Relaxed surfaces of Hf4C3O (Pm-3m)

Miller indices refer to the conventional cell with roughly a = 4.6 Å. A slab's termination, or an adsorbate's site, needn't be the most stable one. Unless it was free, the lattice is the bulk crystal's, which may come from another functional.

A (100) slab (9 C, 12 Hf and 3 O atoms), relaxed in PBEsol with the first 8 atoms held:
24
Lattice="4.5791 0 0 0 4.5791 0 0 0 26.4477" pbc="T T F"
O 0 0 12.079
Hf 2.29 0 12.079
Hf 0 2.29 12.079
C 2.29 2.29 12.079
Hf 0 0 14.369
C 2.29 0 14.369
C 0 2.29 14.369
Hf 2.29 2.29 14.369
C 2.29 2.29 7.386
O 0 0 7.524
Hf 2.29 0 7.616
Hf 0 2.29 7.616
Hf 0 0 9.803
C 2.29 0 9.763
C 0 2.29 9.763
Hf 2.29 2.29 9.835
Hf 2.29 0 16.634
Hf 0 2.29 16.634
O 0 0 16.686
C 2.29 2.29 16.693
Hf 0 0 18.876
C 2.29 0 18.948
C 0 2.29 18.948
Hf 2.29 2.29 18.869

A (310) slab (24 C, 32 Hf and 8 O atoms), relaxed in PBEsol with the first 20 atoms held:
64
Lattice="4.5791 0 0 0 14.4803 0 0 0 26.5842" pbc="T T F"
Hf 0 2.172 11.844
C 2.29 2.172 11.844
Hf 0 9.412 11.844
C 2.29 9.412 11.844
C 0 0 12.568
Hf 2.29 0 12.568
O 0 7.24 12.568
Hf 2.29 7.24 12.568
Hf 0 5.068 13.292
C 2.29 5.068 13.292
Hf 0 12.308 13.292
C 2.29 12.308 13.292
O 0 2.896 14.016
Hf 2.29 2.896 14.016
C 0 10.136 14.016
Hf 2.29 10.136 14.016
Hf 0 0.724 14.74
C 2.29 0.724 14.74
Hf 0 7.964 14.74
C 2.29 7.964 14.74
C 2.29 0.623 7.546
Hf 0 0.563 7.605
C 0 13.041 8.23
O 0 5.659 8.306
Hf 2.29 13.018 8.343
Hf 2.29 5.671 8.386
C 2.29 3.694 8.914
Hf 0 10.893 9.044
C 2.29 10.865 8.955
Hf 0 3.659 9.067
Hf 2.29 1.489 9.57
O 0 1.407 9.657
C 0 8.734 9.665
Hf 2.29 8.788 9.756
C 2.29 6.524 10.322
Hf 0 6.58 10.335
C 2.29 13.741 10.387
Hf 0 13.783 10.439
C 0 4.343 11.105
O 0 11.588 11.112
Hf 2.29 4.34 11.179
Hf 2.29 11.6 11.172
Hf 2.29 5.776 15.397
Hf 2.29 13.035 15.411
C 0 5.804 15.474
O 0 13.028 15.466
Hf 0 3.606 16.137
C 2.29 3.624 16.178
Hf 0 10.755 16.263
C 2.29 10.842 16.267
Hf 2.29 8.599 16.801
O 0 8.618 16.861
Hf 2.29 1.409 16.985
C 0 1.466 17.006
Hf 0 6.5 17.503
Hf 0 13.703 17.53
C 2.29 13.684 17.586
C 2.29 6.578 17.742
Hf 2.29 4.375 18.196
Hf 2.29 11.695 18.249
O 0 4.394 18.29
C 0 11.683 18.288
Hf 0 2.398 18.951
C 2.29 2.421 19.12

A (110) slab (12 C, 16 Hf and 4 O atoms), relaxed in PBEsol:
32
Lattice="4.5791 0 0 0 6.4758 0 0 0 27.9516" pbc="T T F"
C 2.29 1.701 7.609
Hf 0 1.63 7.723
C 0 0.043 9.083
Hf 2.29 0.068 9.171
O 0 3.156 9.168
Hf 2.29 3.152 9.214
C 2.29 1.605 10.727
Hf 0 4.835 10.665
C 2.29 4.872 10.678
Hf 0 1.594 10.834
C 0 3.253 12.35
Hf 2.29 3.248 12.376
O 0 6.453 12.372
Hf 2.29 6.474 12.37
Hf 0 1.632 14
C 2.29 1.616 13.983
Hf 0 4.87 13.952
C 2.29 4.854 13.969
C 0 0.015 15.602
Hf 2.29 0.01 15.576
O 0 3.215 15.58
Hf 2.29 3.236 15.581
Hf 0 4.832 17.118
C 2.29 4.843 17.224
Hf 0 1.598 17.287
C 2.29 1.634 17.274
Hf 2.29 6.389 18.737
Hf 2.29 3.306 18.78
O 0 6.393 18.783
C 0 3.281 18.868
Hf 0 4.868 20.229
C 2.29 4.939 20.343

A (310) slab (24 C, 32 Hf and 8 O atoms), relaxed in PBEsol with the first 24 atoms held:
64
Lattice="4.5791 0 0 0 14.4803 0 0 0 25.8602" pbc="T T F"
C 0 4.344 11.12
Hf 2.29 4.344 11.12
O 0 11.584 11.12
Hf 2.29 11.584 11.12
Hf 0 2.172 11.844
C 2.29 2.172 11.844
Hf 0 9.412 11.844
C 2.29 9.412 11.844
C 0 0 12.568
Hf 2.29 0 12.568
O 0 7.24 12.568
Hf 2.29 7.24 12.568
Hf 0 5.068 13.292
C 2.29 5.068 13.292
Hf 0 12.308 13.292
C 2.29 12.308 13.292
O 0 2.896 14.016
Hf 2.29 2.896 14.016
C 0 10.136 14.016
Hf 2.29 10.136 14.016
Hf 0 0.724 14.74
C 2.29 0.724 14.74
Hf 0 7.964 14.74
C 2.29 7.964 14.74
C 2.29 0.638 7.531
C 2.29 7.766 7.45
Hf 0 0.574 7.584
Hf 0 7.779 7.621
C 0 13.055 8.23
O 0 5.785 8.297
Hf 2.29 13.045 8.342
Hf 2.29 5.805 8.38
C 2.29 3.673 8.889
Hf 0 3.696 9.045
Hf 0 10.942 9.023
C 2.29 10.921 8.957
O 0 1.45 9.627
Hf 2.29 1.5 9.563
C 0 8.689 9.582
Hf 2.29 8.753 9.585
C 2.29 6.529 10.399
Hf 0 13.792 10.442
C 2.29 13.764 10.384
Hf 0 6.562 10.46
Hf 2.29 5.765 15.409
Hf 2.29 13.013 15.409
C 0 5.789 15.475
O 0 13.035 15.474
Hf 0 3.578 16.281
C 2.29 3.622 16.259
Hf 0 10.751 16.285
C 2.29 10.859 16.269
Hf 2.29 1.371 16.829
Hf 2.29 8.612 16.807
C 0 1.42 16.928
O 0 8.645 16.865
Hf 0 6.519 17.477
Hf 0 13.744 17.533
C 2.29 13.729 17.604
C 2.29 6.528 17.698
Hf 2.29 4.505 18.214
O 0 4.509 18.301
C 0 11.687 18.298
Hf 2.29 11.715 18.264
